Relaxed structures from a DFT study of Si at the coincidence interface of Cu(111) with O-terminated α-quartz SiO2(0001)

They can include metastable forms and reference structures, such as a clean host or a free molecule. Learned potentials proposed many of the starting structures, and made any amorphous part.

A slab (Cu86O36Si16), relaxed in r2SCAN with the first 21 atoms held:
138
Lattice="7.585 4.3792 0 -7.585 4.3792 0 0 0 38.24" pbc="T T F"
Si -5.202 5.273 15.037
Si -0.145 5.273 15.037
Si 4.911 5.273 15.037
O -5.682 3.957 15.834
O -0.626 3.957 15.834
O 4.431 3.957 15.834
O -2.486 2.061 16.173
O 2.571 2.061 16.173
O 0.042 6.44 16.173
Cu -2.304 3.803 17.198
Cu 2.752 3.803 17.198
Cu 0.224 8.182 17.198
Cu -1.096 1.52 17.548
Cu -3.625 5.899 17.548
Cu 1.432 5.899 17.548
Cu 1.357 1.556 17.64
Cu -4.838 3.718 17.564
Cu 0.218 3.717 17.564
Cu 5.275 3.717 17.564
Cu -1.172 5.935 17.64
Cu 3.885 5.936 17.64
O -0.528 1.843 6.51
O -3.055 6.222 6.51
O 2.001 6.22 6.51
O -0.757 3.023 7.586
O 4.302 3.022 7.587
O 1.771 7.401 7.585
Si -0.218 1.567 8.074
Si -2.746 5.945 8.074
Si 2.31 5.945 8.074
O 1.275 1.401 8.603
O -1.253 5.778 8.604
O 3.804 5.78 8.603
O -3.751 5.068 8.982
O 1.307 5.069 8.983
O 6.363 5.069 8.982
Si -5.2 5.304 9.669
Si -0.143 5.303 9.67
Si 4.913 5.304 9.669
O -5.661 3.915 10.359
O -0.602 3.914 10.36
O 4.453 3.915 10.359
O -2.516 2.096 10.78
O 2.541 2.096 10.78
O 0.012 6.475 10.78
Si -1.569 3.215 11.458
Si 3.487 3.216 11.457
Si 0.959 7.594 11.457
O -2.508 4.342 12.131
O 2.548 4.342 12.131
O 0.02 8.72 12.131
O -0.625 2.505 12.562
O -3.152 6.886 12.561
O 1.905 6.886 12.561
Si -0.14 1.125 13.244
Si -2.668 5.505 13.244
Si 2.389 5.505 13.243
O 1.289 1.381 13.95
O -1.238 5.76 13.95
O 3.818 5.76 13.949
O -3.767 5.026 14.327
O 1.29 5.026 14.327
O 6.346 5.025 14.328
Cu 0.136 0.808 19.529
Cu -2.391 5.188 19.531
Cu 2.667 5.187 19.53
Cu -3.619 3.044 19.563
Cu -1.117 3.026 19.551
Cu 1.436 3.043 19.563
Cu 3.938 3.025 19.552
Cu -4.901 5.2 19.616
Cu 0.159 5.199 19.616
Cu 5.213 5.197 19.616
Cu -1.092 7.423 19.565
Cu 1.411 7.406 19.551
Cu -2.375 2.297 21.625
Cu 0.152 2.289 21.621
Cu 2.68 2.297 21.63
Cu -6.182 4.482 21.63
Cu -3.633 4.485 21.645
Cu -1.121 4.485 21.627
Cu 1.427 4.482 21.648
Cu 3.935 4.481 21.635
Cu -2.375 6.671 21.621
Cu 0.153 6.677 21.628
Cu 2.682 6.67 21.615
Cu 6.479 4.485 21.651
Cu -1.112 1.57 23.7
Cu 1.423 1.564 23.698
Cu -4.9 3.758 23.684
Cu -2.366 3.759 23.695
Cu 0.156 3.756 23.684
Cu 2.689 3.751 23.709
Cu 5.213 3.758 23.701
Cu -1.103 5.949 23.699
Cu 1.425 5.947 23.693
Cu 3.954 5.946 23.693
Cu -3.635 5.952 23.698
Cu 0.157 8.131 23.706
Cu -3.632 3.031 25.747
Cu 1.419 7.404 25.749
Cu 0.147 0.835 25.757
Cu -1.109 3.03 25.76
Cu 1.419 3.019 25.757
Cu 3.95 3.028 25.781
Cu -4.894 5.215 25.768
Cu -2.374 5.223 25.76
Cu 0.16 5.216 25.762
Cu 2.691 5.211 25.758
Cu 5.21 5.22 25.785
Cu -1.112 7.409 25.776
Cu -2.37 2.305 27.849
Cu 0.162 2.289 27.806
Cu 2.7 2.297 27.844
Cu -6.171 4.486 27.795
Cu -3.616 4.48 27.848
Cu -1.101 4.5 27.81
Cu 1.427 4.465 27.808
Cu -2.379 6.687 27.841
Cu 0.149 6.683 27.831
Cu 2.682 6.668 27.787
Cu 3.951 4.504 27.857
Cu 6.479 4.493 27.855
Cu -4.962 3.735 29.788
Cu 1.382 5.891 29.811
Cu -1.088 1.569 29.939
Cu 1.413 1.616 29.851
Si -2.232 3.736 29.866
Cu 0.167 3.748 29.88
Cu 2.702 3.781 29.913
Cu 5.211 3.76 29.891
Cu -3.639 5.947 29.946
Cu -1.136 5.93 29.908
Cu 0.124 8.126 29.935
Cu 3.978 5.981 29.959
Cu -3.582 4.171 31.665
Cu -6.002 4.591 31.764
Cu 2.442 6.698 31.759

A slab (Cu86O36Si16), relaxed in r2SCAN with the first 21 atoms held:
138
Lattice="7.585 4.3792 0 -7.585 4.3792 0 0 0 38.24" pbc="T T F"
Si -5.202 5.273 15.037
Si -0.145 5.273 15.037
Si 4.911 5.273 15.037
O -5.682 3.957 15.834
O -0.626 3.957 15.834
O 4.431 3.957 15.834
O -2.486 2.061 16.173
O 2.571 2.061 16.173
O 0.042 6.44 16.173
Cu -2.304 3.803 17.198
Cu 2.752 3.803 17.198
Cu 0.224 8.182 17.198
Cu -1.096 1.52 17.548
Cu -3.625 5.899 17.548
Cu 1.432 5.899 17.548
Cu 1.357 1.556 17.64
Cu -4.838 3.718 17.564
Cu 0.218 3.717 17.564
Cu 5.275 3.717 17.564
Cu -1.172 5.935 17.64
Cu 3.885 5.936 17.64
O -0.527 1.846 6.501
O -3.057 6.226 6.502
O 2.001 6.226 6.502
O -0.757 3.024 7.578
O 4.299 3.025 7.578
O 1.771 7.404 7.579
Si -0.221 1.568 8.066
Si -2.749 5.947 8.066
Si 2.308 5.947 8.066
O 1.271 1.401 8.598
O -1.257 5.779 8.597
O 3.8 5.779 8.597
O -3.754 5.07 8.972
O 1.303 5.07 8.972
O 6.359 5.07 8.972
Si -5.202 5.305 9.663
Si -0.146 5.305 9.662
Si 4.911 5.305 9.662
O -5.661 3.917 10.356
O -0.604 3.917 10.355
O 4.453 3.917 10.355
O -2.516 2.098 10.772
O 2.541 2.098 10.772
O 0.012 6.477 10.771
Si -1.568 3.215 11.453
Si 3.489 3.214 11.453
Si 0.96 7.594 11.453
O -2.507 4.338 12.132
O 2.55 4.338 12.132
O 0.021 8.717 12.132
O -0.623 2.503 12.555
O -3.151 6.882 12.555
O 1.905 6.882 12.555
Si -0.139 1.124 13.243
Si -2.667 5.503 13.243
Si 2.389 5.503 13.243
O 1.289 1.38 13.95
O -1.239 5.76 13.95
O 3.817 5.761 13.95
O -3.767 5.027 14.326
O 1.29 5.026 14.327
O 6.346 5.027 14.326
Cu 0.136 0.805 19.527
Cu -2.392 5.187 19.531
Cu 2.663 5.184 19.528
Cu -3.621 3.042 19.567
Cu -1.119 3.024 19.551
Cu 1.435 3.042 19.563
Cu 3.937 3.022 19.552
Cu -4.901 5.196 19.615
Cu 0.158 5.197 19.617
Cu 5.212 5.197 19.616
Cu -1.093 7.421 19.565
Cu 1.41 7.404 19.551
Cu -2.377 2.293 21.633
Cu 0.149 2.286 21.619
Cu 2.678 2.292 21.627
Cu -6.182 4.479 21.631
Cu -3.634 4.481 21.65
Cu -1.124 4.48 21.629
Cu 3.93 4.477 21.629
Cu 6.478 4.483 21.649
Cu -2.377 6.666 21.622
Cu 0.152 6.674 21.626
Cu 2.678 6.664 21.619
Cu 1.423 4.479 21.652
Cu -1.114 1.565 23.709
Cu 1.413 1.562 23.697
Cu -4.907 3.749 23.686
Cu 0.148 3.749 23.692
Cu 2.683 3.739 23.704
Cu -2.37 3.751 23.704
Cu 5.207 3.751 23.691
Cu -3.64 5.945 23.7
Cu -1.104 5.943 23.693
Cu 1.414 5.941 23.701
Cu 3.945 5.934 23.694
Cu 0.151 8.13 23.707
Cu -3.635 3.015 25.742
Cu -2.361 5.218 25.75
Cu 2.68 5.194 25.75
Cu 0.148 0.835 25.772
Cu -1.11 3.023 25.783
Cu 1.411 3.018 25.769
Cu 3.947 3.021 25.776
Cu -4.907 5.213 25.754
Cu 0.152 5.206 25.774
Cu 5.206 5.207 25.779
Cu -1.113 7.404 25.769
Cu 1.413 7.401 25.758
Cu -2.374 2.292 27.849
Cu 2.675 2.29 27.841
Cu -6.168 4.483 27.819
Cu -3.618 4.484 27.77
Cu -1.11 4.489 27.841
Cu 1.417 4.477 27.833
Cu 3.942 4.476 27.839
Cu 6.482 4.481 27.848
Cu -2.37 6.673 27.83
Cu 0.152 6.678 27.84
Cu 2.691 6.652 27.773
Cu 0.158 2.287 27.852
Cu -4.855 3.724 29.746
Cu -1.105 1.56 29.907
Cu -2.345 3.747 29.907
Cu 0.154 3.751 29.881
Cu 2.68 3.771 29.905
Cu 5.211 3.751 29.877
Cu -1.128 5.932 29.904
Cu 1.396 5.915 29.871
Cu 3.966 5.915 29.902
Cu -3.626 5.975 29.867
Cu 1.422 1.578 29.959
Cu 0.139 8.119 29.952
Si -6.067 4.409 31.74
Cu -3.756 4.525 31.773
Cu 2.61 6.748 31.772
